Relaxed structures from a DFT study of these cases:
- MoO2Cl2 adsorbed on a full inhibitor layer of butyltrihydroxysilane (bound by Si(nBu)(OH)3 + NH2* → SiC4H11O3* + NH3; 3.4 per nm²) on amorphous Si3N4 with 4.3 NH2 and 4.3 NH per nm²
- the reaction [C4H10O3Si]H* + MoO2Cl2 → [C4H10O3Si]MoO2Cl* + HCl at a full inhibitor layer of butyltrihydroxysilane (bound by Si(nBu)(OH)3 + NH2* → SiC4H11O3* + NH3; 3.4 per nm²) on amorphous Si3N4 with 4.3 NH2 and 4.3 NH per nm²
- the reaction N-H* + MoO2Cl2 → N-MoO2Cl* + HCl at a full inhibitor layer of butyltrihydroxysilane (bound by Si(nBu)(OH)3 + NH2* → SiC4H11O3* + NH3; 3.4 per nm²) on amorphous Si3N4 with 4.3 NH2 and 4.3 NH per nm²
- MoO2Cl2 adsorbed on a full inhibitor layer of butyltrihydroxysilane (bound by Si(nBu)(OH)3 + NH2* → SiC4H11O3* + NH3; 3.4 per nm²), less one molecule per cell, on amorphous Si3N4 with 4.3 NH2 and 4.3 NH per nm²
- the reaction N-H* + MoO2Cl2 → N-MoO2Cl* + HCl at a full inhibitor layer of butyltrihydroxysilane (bound by Si(nBu)(OH)3 + NH2* → SiC4H11O3* + NH3; 3.4 per nm²), less one molecule per cell, on amorphous Si3N4 with 4.3 NH2 and 4.3 NH per nm²
- the reaction [C4H10O3Si]H* + MoO2Cl2 → [C4H10O3Si]MoO2Cl* + HCl at a full inhibitor layer of butyltrihydroxysilane (bound by Si(nBu)(OH)3 + NH2* → SiC4H11O3* + NH3; 3.4 per nm²), less one molecule per cell, on amorphous Si3N4 with 4.3 NH2 and 4.3 NH per nm²

They can include metastable forms and reference structures, such as a clean host or a free molecule. Learned potentials proposed many of the starting structures, and made any amorphous part.

A slab (C16Cl2H64MoN42O14Si35), relaxed in r2SCAN+rVV10 with the first 39 atoms held:
174
Lattice="10.7284 0 0 0.5929 10.8538 0 0 0 30" pbc="T T F"
H 2.188 4.547 6
H 5.754 2.33 6.18
H 10.494 4.261 6.169
H 3.997 7.335 6.398
H 6.981 8.052 6.417
H 3.483 2.948 6.589
H 6.258 10.457 6.727
H 5.228 4.859 6.786
Si 1.007 4.577 6.898
H 1.956 8.568 7.009
H 10.335 1.802 7.178
N 3.734 6.919 7.282
Si 5.192 1.868 7.478
N 3.711 2.662 7.536
N 8.811 6.255 7.483
H 2.967 10.382 7.474
N 5.474 0.144 7.553
H 8.732 0.884 7.606
H 11.187 8.916 7.608
N 0.959 6.191 7.706
Si 7.428 7.49 7.714
N 8.138 0.096 7.828
Si 4.791 5.75 7.882
Si 2.231 7.385 7.867
N 10.335 8.554 8.019
N 1.193 3.546 8.275
Si 10.277 6.88 8.401
N 3.258 10.443 8.433
Si 10.619 2.415 8.501
N 6.178 6.616 8.522
Si 6.697 0.455 8.707
N 6.376 2.136 8.839
Si 2.889 3.427 8.774
Si 9.291 9.658 8.783
Si 8.696 4.95 8.914
N 7.897 8.588 8.904
N 9.094 3.269 8.985
N 3.942 4.813 9.137
N 2.371 7.853 9.543
Si 2.263 0.795 9.615
N 0.547 1.143 9.554
Si 3.484 9.256 9.629
Si 7.494 3.032 9.835
N 9.784 5.978 9.786
N 7.275 4.747 9.894
N 3.08 2.265 10.005
N 4.98 8.631 9.991
Si 6.63 8.935 10.02
Si 6.416 6.201 10.22
N 7.103 10.54 10.338
N 9.651 10.537 10.295
Si 3.928 5.071 10.83
N 3.412 10.551 10.807
Si 10.525 0.283 10.886
Si 1.993 7.056 11.098
N 5.005 6.267 11.232
N 6.945 7.639 11.155
N 2.315 5.332 11.31
N 7.765 2.451 11.447
Si 10.029 5.752 11.447
Si 8.438 10.333 11.491
Si 3.637 2.448 11.639
N 4.649 3.776 11.638
Si 4.791 7.938 11.628
N 0.974 9.695 11.599
N 0.403 7.048 11.722
N 10.507 4.107 11.766
N 3.07 7.988 12.146
N 4.718 1.255 12.243
N 10.462 1.367 12.251
Si 9.411 2.788 12.284
N 8.993 8.851 12.292
Si 4.346 10.702 12.264
Si 1.406 4.245 12.371
Si 10.657 8.56 12.367
Si 6.452 1.741 12.506
H 5.015 4.067 12.538
N 8.721 6.043 12.51
Si 7.938 7.529 12.548
N 2.202 2.704 12.592
N 5.198 9.28 12.668
Si 2.155 9.367 12.817
N 7.326 0.328 12.871
Si 1.233 1.407 13.233
H 8.565 5.332 13.226
H 6.068 9.385 13.164
N 2.911 10.849 13.314
O 6.282 2.73 13.785
H 3.272 6.796 13.758
H 8.014 10.735 13.777
N 9.032 3.304 13.876
O 1.241 4.892 13.859
O 7.122 7.703 13.939
N 0.874 8.761 13.851
H 9.859 3.603 14.381
H 8.478 2.706 14.474
O 3.418 6.233 14.541
H 1.02 7.981 14.481
H 4.01 1.566 14.595
O 0.772 1.733 14.752
H 10.934 9.893 14.951
Si 2.144 5.382 15.137
O 4.302 2.013 15.401
Si 5.868 2.583 15.366
Si 7.382 8.157 15.497
O 7.951 9.712 15.507
H 5.291 4.891 15.574
H 8.913 9.908 15.616
O 10.529 10.541 15.603
H 3.207 3.405 15.674
H 5.051 7.606 15.722
H 10.977 6.859 15.812
H 6.872 0.589 15.932
O 2.704 4.156 16.029
H 6.973 4.636 15.973
O 8.535 7.129 16.025
Si 0.249 0.874 16.058
O 6.879 1.547 16.104
C 5.963 4.243 16.15
H 5.227 10.188 16.104
C 1.071 6.336 16.31
C 5.763 8.096 16.396
H 2.415 0.552 16.545
H 2.3 8.092 16.638
O 1.563 0.13 16.701
H 9.573 2.76 16.728
H 0.57 5.572 16.921
C 5.192 9.429 16.898
H 8.647 7.044 16.979
H 4.133 9.3 17.139
C 1.848 7.286 17.228
H 5.871 7.412 17.247
C 10.162 2.01 17.269
H 1.228 3.183 17.585
C 5.625 4.321 17.647
H 2.685 6.747 17.692
H 4.738 1.183 17.934
H 9.431 1.444 17.858
H 4.729 3.732 17.872
H 5.359 5.354 17.901
H 10.944 8.528 17.855
H 6.967 10.126 17.9
C 5.909 9.961 18.133
C 0.454 2.696 18.188
H 7.039 2.84 18.324
H 7.663 4.475 18.293
C 0.986 7.902 18.326
C 6.777 3.88 18.543
H 10.041 4.486 18.539
C 4.704 0.388 18.682
H 0.972 1.934 18.782
H 2.27 9.571 18.804
H 0.464 7.094 18.853
O 8.285 7.29 18.885
H 5.869 9.18 18.905
H 3.659 0.234 18.961
C 10.576 3.731 19.128
C 1.801 8.727 19.313
H 1.656 4.899 19.358
H 5.24 0.744 19.566
H 9.819 3.254 19.762
H 2.587 8.117 19.767
Cl 9.081 10.274 19.915
C 6.456 4.041 20.022
C 0.91 4.405 19.988
H 1.185 9.124 20.123
H 5.591 3.435 20.304
H 6.214 5.082 20.258
Mo 8.467 8.154 20.323
H 1.437 3.67 20.602
H 7.295 3.742 20.653
H 0.482 5.156 20.655
O 9.694 7.41 21.181
Cl 6.587 8.027 21.542

A slab (C16Cl2H64MoN42O14Si35), relaxed in r2SCAN+rVV10 with the first 39 atoms held:
174
Lattice="10.7284 0 0 0.5929 10.8538 0 0 0 30" pbc="T T F"
H 2.188 4.547 6
H 5.754 2.33 6.18
H 10.494 4.261 6.169
H 3.997 7.335 6.398
H 6.981 8.052 6.417
H 3.483 2.948 6.589
H 6.258 10.457 6.727
H 5.228 4.859 6.786
Si 1.007 4.577 6.898
H 1.956 8.568 7.009
H 10.335 1.802 7.178
N 3.734 6.919 7.282
Si 5.192 1.868 7.478
N 3.711 2.662 7.536
N 8.811 6.255 7.483
H 2.967 10.382 7.474
N 5.474 0.144 7.553
H 8.732 0.884 7.606
H 11.187 8.916 7.608
N 0.959 6.191 7.706
Si 7.428 7.49 7.714
N 8.138 0.096 7.828
Si 4.791 5.75 7.882
Si 2.231 7.385 7.867
N 10.335 8.554 8.019
N 1.193 3.546 8.275
Si 10.277 6.88 8.401
N 3.258 10.443 8.433
Si 10.619 2.415 8.501
N 6.178 6.616 8.522
Si 6.697 0.455 8.707
N 6.376 2.136 8.839
Si 2.889 3.427 8.774
Si 9.291 9.658 8.783
Si 8.696 4.95 8.914
N 7.897 8.588 8.904
N 9.094 3.269 8.985
N 3.942 4.813 9.137
N 2.371 7.853 9.543
Si 2.258 0.795 9.619
N 0.538 1.141 9.557
Si 3.477 9.261 9.636
Si 7.494 3.032 9.844
N 9.79 5.966 9.78
N 7.275 4.749 9.894
N 3.067 2.268 10.007
N 4.977 8.633 9.99
Si 6.625 8.934 10.012
Si 6.412 6.2 10.218
N 7.099 10.535 10.34
N 9.644 10.53 10.301
Si 3.939 5.061 10.832
N 3.398 10.555 10.818
Si 10.516 0.284 10.892
Si 2.008 7.047 11.092
N 6.951 7.636 11.141
N 5.005 6.27 11.242
N 2.321 5.323 11.29
Si 10.045 5.743 11.434
N 7.768 2.47 11.462
Si 8.426 10.323 11.495
Si 3.637 2.441 11.639
N 4.655 3.767 11.642
Si 4.782 7.95 11.629
N 0.96 9.694 11.604
N 0.41 7.039 11.689
N 10.522 4.111 11.792
N 3.074 7.991 12.133
N 4.721 1.242 12.198
N 10.451 1.366 12.264
Si 9.407 2.793 12.292
Si 10.656 8.537 12.342
N 8.992 8.837 12.299
Si 4.336 10.706 12.288
Si 1.426 4.256 12.368
Si 6.424 1.748 12.52
N 8.744 6.038 12.505
Si 7.942 7.513 12.522
N 2.193 2.701 12.602
H 4.93 4.056 12.58
N 5.194 9.276 12.694
Si 2.147 9.341 12.809
N 7.256 0.287 12.867
H 6.125 9.482 13.032
H 8.505 5.268 13.131
Si 1.229 1.401 13.238
N 2.882 10.828 13.326
H 7.701 0.132 13.764
O 6.284 2.725 13.807
N 0.87 8.691 13.827
N 9.027 3.32 13.886
O 1.348 4.976 13.852
H 4.219 5.985 13.934
O 7.107 7.608 13.916
O 3.987 5.135 14.324
H 9.855 3.594 14.405
H 1.024 7.896 14.436
H 8.461 2.724 14.477
H 10.823 9.808 14.691
O 0.754 1.719 14.785
Si 2.494 5.057 15.024
O 10.36 10.545 15.218
Si 5.949 2.416 15.4
O 4.455 1.789 15.532
H 1.786 3.003 15.532
Si 7.292 8.069 15.471
H 8.563 6.129 15.579
H 4.984 7.525 15.565
H 8.928 9.771 15.583
H 3.744 2.447 15.669
O 7.971 9.518 15.669
H 2.83 10.67 15.748
O 2.479 3.625 15.823
H 2.791 7.358 15.825
H 6.904 0.371 15.915
Si 0.179 0.63 15.936
O 7.061 1.328 15.88
H 5.246 10.129 15.958
H 5.707 4.782 16.108
O 8.425 6.959 16.056
C 2.27 6.468 16.203
H 1.217 6.751 16.283
C 5.652 8.003 16.291
O 2.073 10.582 16.339
H 7.323 4.131 16.382
C 6.252 3.9 16.457
C 5.079 9.363 16.725
H 3.995 9.262 16.809
Cl 9.994 4.904 17.124
H 9.462 2.189 17.159
H 5.693 7.332 17.154
C 10.204 1.432 17.431
H 3.842 5.749 17.521
C 2.809 6.113 17.602
O 10.288 8.295 17.596
H 9.629 0.636 17.927
H 4.172 0.988 17.914
H 1.072 2.815 17.936
C 5.908 3.57 17.919
H 4.82 3.496 18.032
H 2.232 5.272 18.001
H 6.667 10.13 17.978
Mo 9.377 6.972 18.093
C 5.613 9.85 18.07
H 6.303 2.58 18.176
H 3.347 8.109 18.198
C 0.523 1.989 18.402
C 4.202 0.157 18.621
H 1.27 1.217 18.61
C 2.768 7.272 18.592
O 7.859 7.538 18.558
H 6.081 5.581 18.672
H 1.743 7.641 18.677
H 7.544 4.624 18.808
H 5.589 9.015 18.779
H 3.764 10.697 18.8
C 6.452 4.581 18.919
H 9.895 3.234 19.517
H 4.615 0.523 19.563
C 10.656 2.472 19.719
H 4.348 6.579 19.907
C 3.3 6.885 19.963
Cl 10.276 6.381 20.088
H 10.136 1.637 20.203
H 1.511 3.873 20.179
C 6.106 4.232 20.358
H 2.733 6.051 20.385
H 5.024 4.18 20.499
H 6.523 3.259 20.631
C 0.992 3.034 20.65
H 3.235 7.719 20.664
H 1.742 2.276 20.889
H 6.5 4.973 21.056
H 0.565 3.393 21.588

A slab (C16Cl2H64MoN42O14Si35), relaxed in r2SCAN+rVV10 with the first 39 atoms held:
174
Lattice="10.7284 0 0 0.5929 10.8538 0 0 0 30" pbc="T T F"
H 2.188 4.547 6
H 5.754 2.33 6.18
H 10.494 4.261 6.169
H 3.997 7.335 6.398
H 6.981 8.052 6.417
H 3.483 2.948 6.589
H 6.258 10.457 6.727
H 5.228 4.859 6.786
Si 1.007 4.577 6.898
H 1.956 8.568 7.009
H 10.335 1.802 7.178
N 3.734 6.919 7.282
Si 5.192 1.868 7.478
N 3.711 2.662 7.536
N 8.811 6.255 7.483
H 2.967 10.382 7.474
N 5.474 0.144 7.553
H 8.732 0.884 7.606
H 11.187 8.916 7.608
N 0.959 6.191 7.706
Si 7.428 7.49 7.714
N 8.138 0.096 7.828
Si 4.791 5.75 7.882
Si 2.231 7.385 7.867
N 10.335 8.554 8.019
N 1.193 3.546 8.275
Si 10.277 6.88 8.401
N 3.258 10.443 8.433
Si 10.619 2.415 8.501
N 6.178 6.616 8.522
Si 6.697 0.455 8.707
N 6.376 2.136 8.839
Si 2.889 3.427 8.774
Si 9.291 9.658 8.783
Si 8.696 4.95 8.914
N 7.897 8.588 8.904
N 9.094 3.269 8.985
N 3.942 4.813 9.137
N 2.371 7.853 9.543
Si 2.26 0.796 9.619
N 0.541 1.143 9.558
Si 3.478 9.261 9.636
Si 7.493 3.031 9.846
N 9.787 5.969 9.78
N 7.275 4.749 9.896
N 3.069 2.269 10.007
N 4.978 8.634 9.989
Si 6.626 8.936 10.013
Si 6.412 6.2 10.219
N 7.101 10.537 10.339
N 9.646 10.534 10.298
Si 3.938 5.06 10.831
N 3.401 10.555 10.817
Si 10.519 0.283 10.889
Si 2.007 7.046 11.092
N 6.945 7.638 11.147
N 5.003 6.27 11.239
N 2.319 5.321 11.288
Si 10.041 5.744 11.435
N 7.765 2.465 11.464
Si 8.428 10.328 11.492
Si 3.639 2.443 11.64
N 4.657 3.768 11.643
Si 4.786 7.95 11.627
N 0.965 9.692 11.597
N 0.41 7.038 11.69
N 10.514 4.108 11.782
N 3.076 7.988 12.134
N 4.72 1.244 12.206
N 10.454 1.363 12.263
Si 9.406 2.789 12.291
Si 10.658 8.539 12.338
N 8.996 8.841 12.288
Si 4.338 10.705 12.288
Si 1.418 4.253 12.36
Si 6.424 1.746 12.53
N 8.743 6.043 12.51
Si 7.945 7.521 12.525
N 2.192 2.703 12.599
H 4.929 4.062 12.58
N 5.194 9.275 12.693
Si 2.148 9.341 12.807
N 7.26 0.286 12.867
H 6.123 9.476 13.04
H 8.498 5.273 13.134
Si 1.23 1.401 13.237
N 2.885 10.827 13.327
H 7.666 0.089 13.774
O 6.286 2.719 13.816
O 1.316 4.974 13.844
H 4.117 6.062 13.838
N 0.867 8.699 13.824
N 9.039 3.308 13.889
O 7.133 7.641 13.93
O 3.95 5.212 14.262
H 9.868 3.615 14.387
H 1.016 7.908 14.439
H 8.515 2.69 14.497
H 10.813 9.824 14.703
O 0.77 1.72 14.787
Si 2.477 5.082 14.997
O 10.366 10.558 15.241
Si 6.02 2.505 15.438
H 1.837 3.007 15.5
Si 7.329 8.111 15.482
H 8.658 6.223 15.579
H 5.057 7.451 15.582
H 8.917 9.828 15.601
O 4.552 1.845 15.659
O 7.953 9.59 15.67
H 2.833 10.624 15.688
H 3.819 2.485 15.753
O 2.516 3.647 15.789
H 7.194 4.568 15.768
H 2.756 7.379 15.817
Si 0.209 0.629 15.942
H 6.999 0.513 15.999
O 7.165 1.469 15.963
H 5.485 4.796 16.044
O 8.526 7.058 16.049
H 5.224 10.085 15.974
C 2.25 6.48 16.193
C 6.322 4.131 16.274
H 1.197 6.75 16.302
C 5.696 7.97 16.306
O 2.098 10.559 16.31
C 5.057 9.305 16.726
H 3.975 9.164 16.769
Cl 9.994 4.906 17.095
H 9.523 2.175 17.21
H 5.767 7.309 17.176
H 3.877 5.778 17.441
C 10.286 1.431 17.458
C 2.836 6.102 17.567
O 10.237 8.324 17.746
C 6.563 4.059 17.788
H 1.151 2.844 17.876
H 9.746 0.632 17.986
H 3.821 0.808 17.977
H 7.52 3.564 17.982
H 2.302 5.228 17.954
H 6.541 10.208 18.016
Mo 9.386 6.928 18.145
C 5.526 9.802 18.092
H 5.459 2.275 18.236
H 6.653 5.076 18.191
H 3.277 8.111 18.194
H 4.49 3.729 18.304
C 0.643 2.01 18.373
H 1.413 1.252 18.545
C 5.475 3.319 18.559
C 2.798 7.219 18.601
O 7.826 7.369 18.608
C 4.574 10.838 18.675
H 1.761 7.506 18.795
H 5.598 8.948 18.774
H 3.598 10.387 18.874
H 4.362 0.396 19.611
H 10.065 3.247 19.556
C 10.839 2.488 19.718
H 4.535 6.568 19.72
C 3.484 6.816 19.898
C 5.691 3.382 20.064
H 1.708 3.897 20.099
Cl 10.297 6.278 20.115
H 10.348 1.65 20.227
H 6.649 2.933 20.339
H 3.009 5.937 20.342
H 5.697 4.416 20.418
H 4.904 2.851 20.603
C 1.219 3.053 20.594
H 3.453 7.621 20.634
H 1.985 2.297 20.788
H 0.842 3.405 21.555

A slab (C16H64N42O12Si35), relaxed in r2SCAN+rVV10 with the first 39 atoms held:
169
Lattice="10.7284 0 0 0.5929 10.8538 0 0 0 27.5" pbc="T T F"
H 2.188 4.547 6
H 5.754 2.33 6.18
H 10.494 4.261 6.169
H 3.997 7.335 6.398
H 6.981 8.052 6.417
H 3.483 2.948 6.589
H 6.258 10.457 6.727
H 5.228 4.859 6.786
Si 1.007 4.577 6.898
H 1.956 8.568 7.009
H 10.335 1.802 7.178
N 3.734 6.919 7.282
Si 5.192 1.868 7.478
N 3.711 2.662 7.536
N 8.811 6.255 7.483
H 2.967 10.382 7.474
N 5.474 0.144 7.553
H 8.732 0.884 7.605
H 11.187 8.916 7.608
N 0.959 6.191 7.706
Si 7.428 7.49 7.714
N 8.138 0.096 7.828
Si 4.791 5.75 7.882
Si 2.231 7.385 7.867
N 10.335 8.554 8.019
N 1.193 3.546 8.275
Si 10.277 6.88 8.401
N 3.258 10.443 8.433
Si 10.619 2.415 8.501
N 6.178 6.616 8.522
Si 6.697 0.455 8.707
N 6.376 2.136 8.839
Si 2.889 3.427 8.774
Si 9.291 9.658 8.783
Si 8.696 4.95 8.914
N 7.897 8.588 8.904
N 9.094 3.269 8.985
N 3.942 4.813 9.137
N 2.371 7.853 9.543
Si 2.271 0.797 9.622
N 0.552 1.151 9.561
Si 3.481 9.26 9.63
Si 7.492 3.029 9.847
N 9.788 5.967 9.785
N 7.278 4.745 9.9
N 3.083 2.27 10.008
N 4.978 8.633 9.991
Si 6.632 8.931 10.024
Si 6.414 6.197 10.214
N 7.102 10.537 10.332
N 9.647 10.555 10.295
Si 3.931 5.066 10.829
N 3.422 10.552 10.815
Si 10.523 0.292 10.887
Si 1.986 7.043 11.086
N 6.97 7.614 11.124
N 5.001 6.272 11.231
N 2.306 5.321 11.28
Si 10.029 5.751 11.446
N 7.76 2.467 11.472
Si 8.428 10.349 11.488
Si 3.652 2.449 11.642
Si 4.754 7.939 11.609
N 0.973 9.696 11.578
N 4.653 3.786 11.656
N 0.395 7.049 11.7
N 10.502 4.11 11.793
N 3.059 7.967 12.135
N 4.735 1.255 12.212
N 10.47 1.364 12.271
Si 9.405 2.778 12.302
Si 10.65 8.565 12.335
N 8.988 8.854 12.271
Si 4.366 10.709 12.28
Si 1.413 4.249 12.352
N 8.751 6.066 12.549
Si 7.928 7.542 12.522
Si 6.442 1.745 12.553
N 2.201 2.709 12.588
H 4.938 4.087 12.587
N 5.232 9.277 12.62
Si 2.157 9.349 12.787
N 7.351 0.343 12.878
H 8.433 5.271 13.105
Si 1.254 1.401 13.231
N 2.901 10.826 13.316
H 5.822 9.197 13.434
O 1.314 4.972 13.837
N 0.874 8.718 13.814
H 8.031 10.714 13.766
O 6.266 2.691 13.865
N 9.024 3.295 13.897
H 3.976 6.265 13.862
O 7.134 7.703 13.944
H 9.858 3.559 14.411
O 3.918 5.436 14.354
H 0.998 7.889 14.381
H 8.464 2.688 14.482
O 0.831 1.77 14.777
H 9.299 6.413 14.882
H 11.14 9.788 14.919
Si 2.439 5.146 15.016
Si 7.798 7.991 15.436
Si 5.93 2.363 15.453
H 1.886 3.068 15.48
O 8.266 9.562 15.494
O 4.428 1.72 15.571
H 3.755 2.43 15.637
O 9.121 7.033 15.6
H 9.214 9.834 15.603
O 10.78 10.442 15.608
O 2.58 3.694 15.769
H 2.222 7.457 15.763
H 7.022 0.337 15.867
O 7.033 1.3 15.995
Si 0.428 0.81 16.089
H 5.49 4.68 16.079
H 2.659 0.415 16.214
C 1.966 6.484 16.203
H 5.832 6.909 16.239
H 5.503 9.606 16.222
H 7.161 4.249 16.382
H 0.88 6.495 16.359
C 6.128 3.886 16.479
O 1.84 0.271 16.705
H 10.462 3.82 16.705
C 6.469 7.686 16.674
H 9.136 1.717 17.026
C 5.635 8.919 17.07
C 10.187 1.764 17.332
H 4.624 8.603 17.345
H 3.773 6.406 17.384
C 10.574 3.216 17.617
C 2.69 6.4 17.552
H 6.904 7.237 17.572
H 4.607 0.7 17.899
H 0.901 3.291 17.899
H 4.754 3.28 18.035
C 5.797 3.608 17.952
H 2.468 5.443 18.038
H 9.797 5.885 18.043
H 2.498 8.503 17.967
H 7.229 10.056 17.975
C 6.235 9.683 18.245
H 10.247 1.185 18.263
H 6.401 2.766 18.31
H 8.654 3.678 18.442
C 2.323 7.551 18.481
H 5.367 5.624 18.561
C 9.705 3.824 18.713
H 1.247 7.516 18.682
C 5.351 10.833 18.704
H 7.04 5.16 18.772
C 6.011 4.799 18.878
C 9.984 5.301 18.949
H 4.365 10.47 19.006
H 6.388 8.978 19.071
H 11.025 5.458 19.239
H 5.199 0.509 19.551
H 9.86 3.26 19.639
H 4.176 7.597 19.606
H 9.356 5.707 19.744
C 3.101 7.514 19.789
C 5.73 4.46 20.335
H 2.932 6.575 20.322
H 4.704 4.106 20.461
H 2.814 8.332 20.451
H 6.397 3.668 20.686
H 5.866 5.326 20.985

A slab (C16H64N42O12Si35), relaxed in r2SCAN+rVV10 with the first 39 atoms held:
169
Lattice="10.7284 0 0 0.5929 10.8538 0 0 0 27.5" pbc="T T F"
H 2.188 4.547 6
H 5.754 2.33 6.18
H 10.494 4.261 6.169
H 3.997 7.335 6.398
H 6.981 8.052 6.417
H 3.483 2.948 6.589
H 6.258 10.457 6.727
H 5.228 4.859 6.786
Si 1.007 4.577 6.898
H 1.956 8.568 7.009
H 10.335 1.802 7.178
N 3.734 6.919 7.282
Si 5.192 1.868 7.478
N 3.711 2.662 7.536
N 8.811 6.255 7.483
H 2.967 10.382 7.474
N 5.474 0.144 7.553
H 8.732 0.884 7.605
H 11.187 8.916 7.608
N 0.959 6.191 7.706
Si 7.428 7.49 7.714
N 8.138 0.096 7.828
Si 4.791 5.75 7.882
Si 2.231 7.385 7.867
N 10.335 8.554 8.019
N 1.193 3.546 8.275
Si 10.277 6.88 8.401
N 3.258 10.443 8.433
Si 10.619 2.415 8.501
N 6.178 6.616 8.522
Si 6.697 0.455 8.707
N 6.376 2.136 8.839
Si 2.889 3.427 8.774
Si 9.291 9.658 8.783
Si 8.696 4.95 8.914
N 7.897 8.588 8.904
N 9.094 3.269 8.985
N 3.942 4.813 9.137
N 2.371 7.853 9.543
N 0.551 1.147 9.548
Si 2.266 0.795 9.615
Si 3.483 9.259 9.633
Si 7.486 3.035 9.849
N 9.803 5.955 9.787
N 7.274 4.747 9.892
N 3.072 2.271 10.006
N 4.978 8.635 10.018
Si 6.633 8.921 10.033
Si 6.417 6.201 10.215
N 7.102 10.532 10.33
N 9.647 10.554 10.287
Si 3.934 5.079 10.832
N 3.423 10.558 10.808
Si 10.519 0.3 10.877
Si 1.986 7.055 11.099
N 7.007 7.597 11.107
N 5.006 6.282 11.233
N 2.317 5.336 11.298
N 7.747 2.493 11.489
Si 10.052 5.754 11.453
Si 8.436 10.332 11.474
Si 3.662 2.452 11.618
Si 4.721 7.938 11.635
N 0.965 9.711 11.575
N 4.66 3.792 11.656
N 0.398 7.065 11.717
N 10.549 4.129 11.854
N 3.039 7.997 12.135
N 4.738 1.254 12.195
N 10.474 1.393 12.24
Si 9.412 2.803 12.312
Si 10.646 8.582 12.349
N 8.98 8.849 12.277
Si 4.371 10.701 12.266
Si 1.461 4.286 12.426
Si 6.454 1.714 12.543
N 8.757 6.051 12.536
Si 7.931 7.524 12.519
N 2.251 2.72 12.633
H 4.893 4.11 12.596
N 5.261 9.276 12.616
Si 2.144 9.373 12.792
N 7.411 0.351 12.857
H 8.491 5.261 13.126
Si 1.243 1.408 13.21
N 2.91 10.843 13.303
H 5.624 9.187 13.555
H 7.97 10.66 13.708
N 0.851 8.79 13.828
N 8.95 3.33 13.879
O 1.441 5.003 13.905
O 6.219 2.515 13.972
O 7.165 7.652 13.972
H 3.413 2.407 14.308
H 8.156 2.912 14.344
O 3.967 5.199 14.434
H 0.969 7.995 14.443
H 9.726 3.452 14.52
O 0.758 1.786 14.711
H 9.487 6.441 14.787
H 4.693 5.633 14.889
H 11.061 9.902 14.966
O 5.488 0.21 15.181
Si 5.406 1.838 15.25
O 3.799 2.156 15.166
Si 2.475 5.255 15.159
Si 7.92 7.931 15.414
O 9.349 7.128 15.451
H 2.646 7.682 15.529
H 6.893 10.601 15.478
O 8.24 9.532 15.575
H 9.159 9.895 15.673
O 10.703 10.537 15.667
Si 0.37 0.933 16.065
H 2.741 3.256 16.08
C 2.21 6.841 16.082
H 2.558 0.623 16.181
H 1.136 7.041 16.177
O 2.301 4.098 16.288
O 1.777 0.388 16.698
H 9.336 2.471 16.719
H 6.135 3.626 16.706
H 6.492 6.397 16.681
H 5.84 8.03 16.657
C 6.066 2.537 16.826
C 6.769 7.455 16.775
H 7.098 2.185 16.952
C 10.187 2.02 17.246
H 3.894 6.517 17.416
H 10.85 2.851 17.513
C 2.835 6.796 17.488
H 4.828 0.118 17.634
H 0.767 8.801 17.573
H 3.246 8.908 17.701
H 4.212 2.524 17.957
C 5.249 2.192 18.083
H 2.357 5.997 18.062
H 9.036 0.466 18.224
C 7.369 7.717 18.162
C 2.722 8.116 18.248
H 7.676 8.768 18.228
H 8.284 7.126 18.284
C 5.266 0.709 18.445
H 6.31 0.38 18.53
C 9.69 1.302 18.506
C 1.286 8.556 18.501
H 8.114 2.699 18.933
H 5.644 2.76 18.933
H 10.541 0.851 19.03
H 0.719 7.773 19.012
H 1.264 9.451 19.125
H 6.089 6.365 19.238
H 3.237 8.004 19.208
H 5.505 8.012 19.176
C 6.41 7.411 19.305
C 8.942 2.221 19.467
H 3.461 0.665 19.637
C 4.521 0.421 19.739
H 9.61 3.033 19.776
H 5.185 10.22 20.014
H 7.736 0.678 20.403
H 4.926 1.008 20.568
C 8.412 1.488 20.692
C 7.025 7.679 20.671
H 7.92 7.071 20.823
H 7.321 8.727 20.766
H 9.227 1.044 21.268
H 7.861 2.158 21.355
H 6.327 7.456 21.479
